Relaxed crystal structures

MgCd3Se4 (P-43m), relaxed in r2SCAN:
{"group": "P-43m", "cell": {"a": 6.085}, "sites": [["Mg", "1a", 0, 0, 0], ["Cd", "3c", 0, 0.5, 0.5], ["Se", "4e", 0.2446, 0.2446, 0.2446]]}

MgCd2Se2S (Cmc21), relaxed in r2SCAN:
{"group": "Cmc2_1", "cell": {"a": 12.734, "b": 7.321, "c": 6.873}, "sites": [["Mg", "4a", 0, 0.153, 0], ["Cd", "8b", 0.1608, 0.3265, 0.482], ["Se", "8b", 0.1607, 0.3271, 0.8691], ["S", "4a", 0, 0.1537, 0.3572]]}

MgCd2Se2S (Cc), relaxed in r2SCAN:
{"group": "Cc", "cell": {"a": 12.686, "b": 7.338, "c": 6.895, "beta": 89.84}, "sites": [["Mg", "4a", 0, 0.3292, 0], ["Cd", "4a", 0.1591, 0.8407, 0.0154], ["Cd", "4a", 0.8238, 0.8264, 1], ["Se", "4a", -0.0039, 0.3413, 0.373], ["S", "4a", 0.1566, 0.8335, 0.3861], ["Se", "4a", 0.8302, 0.8285, 0.3856]]}

Mg2CdZn2Se5 (Imm2), relaxed in r2SCAN:
{"group": "Imm2", "cell": {"a": 4.135, "b": 20.677, "c": 5.914}, "sites": [["Mg", "4d", 0, 0.2002, 0], ["Cd", "2a", 0, 0, 0.005], ["Zn", "4d", 0, 0.4002, 0.0017], ["Se", "2b", 0, 0.5, 0.2269], ["Se", "4d", 0, 0.103, 0.2707], ["Se", "4d", 0, 0.3034, 0.2445]]}
